Relaxed structures from a DFT study of interstitial C at the asymmetric 35.4° grain boundary (1 -4 1)/(-11 -4 5) (Σ27) in fcc Rh

They can include metastable forms and reference structures, such as a clean host or a free molecule. Learned potentials proposed many of the starting structures, and made any amorphous part.

The boundary with its guest (C2Rh222), relaxed in r2SCAN:
224
Lattice="8.0623 0 -0.0022 2.6874 11.4019 -0.006 0.4941 1.1157 33.9528" pbc="T T T"
Rh 1.344 5.701 0
Rh 4.021 5.682 -0.006
Rh 6.719 5.705 0.007
Rh 2.684 1.288 0.492
Rh 5.373 1.266 0.458
Rh 8.065 1.27 0.456
Rh 6.718 8.225 0.848
Rh 4.026 8.224 0.863
Rh 9.403 8.227 0.88
Rh 2.693 3.814 1.374
Rh 5.378 3.802 1.376
Rh 8.081 3.795 1.358
Rh 4.033 10.773 1.779
Rh 6.725 10.757 1.765
Rh 9.395 10.777 1.777
Rh 2.678 6.325 2.238
Rh 5.369 6.324 2.228
Rh 8.052 6.318 2.239
Rh 1.351 1.913 2.737
Rh 4.038 1.898 2.73
Rh 6.715 1.914 2.706
Rh 8.04 8.843 3.093
Rh 2.684 8.861 3.102
Rh 5.382 8.852 3.08
Rh 1.362 4.42 3.609
Rh 4.014 4.417 3.618
Rh 6.758 4.408 3.584
Rh 5.394 11.405 4.004
Rh 8.047 11.421 4.019
Rh 10.725 11.394 4.003
Rh 4.015 6.964 4.447
Rh 6.704 6.969 4.452
Rh 9.429 7.001 4.475
Rh 5.399 2.549 5.015
Rh 8.055 2.534 4.996
Rh 2.714 2.544 5.053
Rh 4.043 9.496 5.261
Rh 6.69 9.504 5.345
Rh 9.327 9.517 5.27
Rh 5.416 5.092 5.695
Rh 8.086 5.066 5.901
Rh 2.754 5.048 6.017
Rh 1.358 0.611 6.127
Rh 6.732 0.62 6.27
Rh 4.064 0.644 6.351
C 9.435 6.458 6.397
Rh 5.262 7.652 6.605
Rh 7.93 7.687 6.845
Rh 2.622 9.857 7.296
Rh 1.173 2.941 7.356
Rh 4.062 3.044 7.392
Rh 8.08 10.147 7.593
Rh 6.658 4.09 7.746
Rh 5.511 10.084 7.653
Rh 2.501 7.281 7.787
Rh 4.636 5.62 8.001
Rh 6.959 1.757 8.476
Rh 1.097 0.368 8.556
Rh 2.44 4.723 8.81
Rh 8.261 6.166 8.917
Rh 6.08 7.733 9.043
Rh 4.653 0.768 9.224
Rh 3.821 9.17 9.377
Rh 9.647 10.718 9.508
Rh 2.541 2.254 9.618
Rh 8.3 3.681 9.79
Rh 6.074 5.182 10.024
Rh 3.822 6.688 10.164
Rh 9.622 8.113 10.212
Rh 7.402 9.652 10.295
Rh 5.208 11.119 10.569
Rh 8.281 1.216 10.779
Rh 6.005 2.64 10.805
Rh 3.84 4.132 11.01
Rh 1.574 5.601 11.142
Rh 7.416 7.115 11.281
Rh 5.21 8.572 11.487
Rh 2.932 10.045 11.655
Rh 8.732 11.552 11.778
Rh 3.834 1.595 11.872
Rh 1.591 3.081 12.05
Rh 7.407 4.551 12.202
Rh 5.182 6.038 12.369
Rh 2.917 7.511 12.507
Rh 8.739 8.994 12.608
Rh 6.525 10.478 12.788
Rh 1.592 0.554 12.95
Rh 7.394 2.042 13.116
Rh 5.164 3.505 13.232
Rh 2.931 4.985 13.389
Rh 8.749 6.456 13.537
Rh 6.531 7.938 13.7
Rh 4.281 9.413 13.849
Rh 10.087 10.896 13.989
Rh 5.165 0.979 14.151
Rh 2.937 2.449 14.282
Rh 8.758 3.924 14.44
Rh 6.517 5.405 14.59
Rh 4.267 6.892 14.737
Rh 10.081 8.363 14.878
Rh 7.865 9.839 15.045
Rh 5.623 11.311 15.175
Rh 0.686 1.395 15.323
Rh 6.512 2.877 15.499
Rh 4.275 4.352 15.632
Rh 2.036 5.827 15.769
Rh 7.86 7.305 15.942
Rh 5.619 8.782 16.08
Rh 3.368 10.262 16.217
Rh 9.201 11.748 16.394
Rh 4.272 1.818 16.531
Rh 2.035 3.291 16.669
Rh 7.864 4.771 16.83
Rh 5.617 6.251 16.977
Rh 3.371 7.731 17.123
Rh 9.2 9.211 17.285
Rh 6.963 10.684 17.422
Rh 2.034 0.754 17.559
Rh 7.867 2.24 17.737
Rh 5.615 3.72 17.873
Rh 3.374 5.197 18.011
Rh 9.199 6.675 18.184
Rh 6.959 8.15 18.321
Rh 4.723 9.625 18.455
Rh 10.548 11.107 18.63
Rh 5.611 1.191 18.778
Rh 3.369 2.663 18.909
Rh 1.154 4.139 19.076
Rh 6.968 5.61 19.217
Rh 4.717 7.097 19.364
Rh 2.476 8.578 19.514
Rh 8.297 10.053 19.672
Rh 6.069 11.523 19.802
Rh 1.147 1.606 19.964
Rh 6.953 3.089 20.105
Rh 4.703 4.564 20.253
Rh 2.485 6.046 20.416
Rh 8.304 7.517 20.564
Rh 6.071 8.997 20.722
Rh 3.84 10.46 20.838
Rh 9.643 11.948 21.004
Rh 4.709 2.024 21.165
Rh 2.496 3.508 21.346
Rh 8.317 4.991 21.447
Rh 6.052 6.464 21.584
Rh 3.828 7.951 21.752
Rh 9.644 9.421 21.904
Rh 7.401 10.907 22.082
Rh 2.502 0.95 22.176
Rh 8.302 2.457 22.299
Rh 6.025 3.93 22.466
Rh 3.818 5.387 22.672
Rh 9.66 6.901 22.812
Rh 7.395 8.37 22.943
Rh 5.23 9.862 23.148
Rh 2.953 11.286 23.174
Rh 6.026 1.383 23.384
Rh 3.832 2.85 23.659
Rh 1.612 4.389 23.741
Rh 7.412 5.814 23.789
Rh 5.16 7.32 23.929
Rh 2.935 8.821 24.163
Rh 8.693 10.248 24.335
Rh 1.587 1.784 24.446
Rh 7.413 3.332 24.577
Rh 6.581 11.734 24.729
Rh 5.155 4.769 24.911
Rh 2.973 6.336 25.037
Rh 8.795 7.779 25.144
Rh 10.138 12.134 25.397
Rh 4.275 10.745 25.478
Rh 6.598 6.882 25.953
Rh 8.733 5.221 26.166
Rh 4.576 8.412 26.208
Rh 5.724 2.418 26.3
Rh 3.154 2.355 26.36
Rh 7.173 9.458 26.562
Rh 10.061 9.561 26.598
Rh 8.613 2.645 26.658
Rh 3.304 4.815 27.109
Rh 5.973 4.85 27.348
C 1.808 6.06 27.547
Rh 7.17 11.858 27.602
Rh 4.502 11.882 27.683
Rh 9.876 11.891 27.827
Rh 8.48 7.453 27.937
Rh 3.148 7.436 28.052
Rh 5.818 7.41 28.258
Rh 4.545 2.998 28.608
Rh 1.907 2.985 28.684
Rh 7.192 3.006 28.692
Rh 5.835 9.953 28.939
Rh 8.52 9.958 28.9
Rh 3.179 9.968 28.957
Rh 1.806 5.501 29.478
Rh 4.53 5.533 29.501
Rh 7.22 5.538 29.507
Rh 3.187 1.081 29.934
Rh 5.84 1.097 29.949
Rh 0.509 1.108 29.95
Rh 7.221 8.085 30.335
Rh 9.873 8.082 30.345
Rh 4.476 8.094 30.369
Rh 8.551 3.641 30.852
Rh 3.195 3.659 30.86
Rh 5.852 3.65 30.874
Rh 4.519 10.588 31.248
Rh 7.196 10.604 31.223
Rh 9.884 10.589 31.216
Rh 3.183 6.184 31.715
Rh 5.865 6.178 31.725
Rh 8.556 6.177 31.715
Rh 1.839 1.725 32.176
Rh 4.509 1.745 32.189
Rh 7.201 1.729 32.174
Rh 3.153 8.707 32.596
Rh 5.856 8.7 32.578
Rh 8.542 8.688 32.579
Rh 1.831 4.275 33.073
Rh 4.517 4.277 33.106
Rh 7.208 4.278 33.091
Rh 3.17 11.232 33.497
Rh 5.861 11.236 33.495
Rh 8.55 11.214 33.461
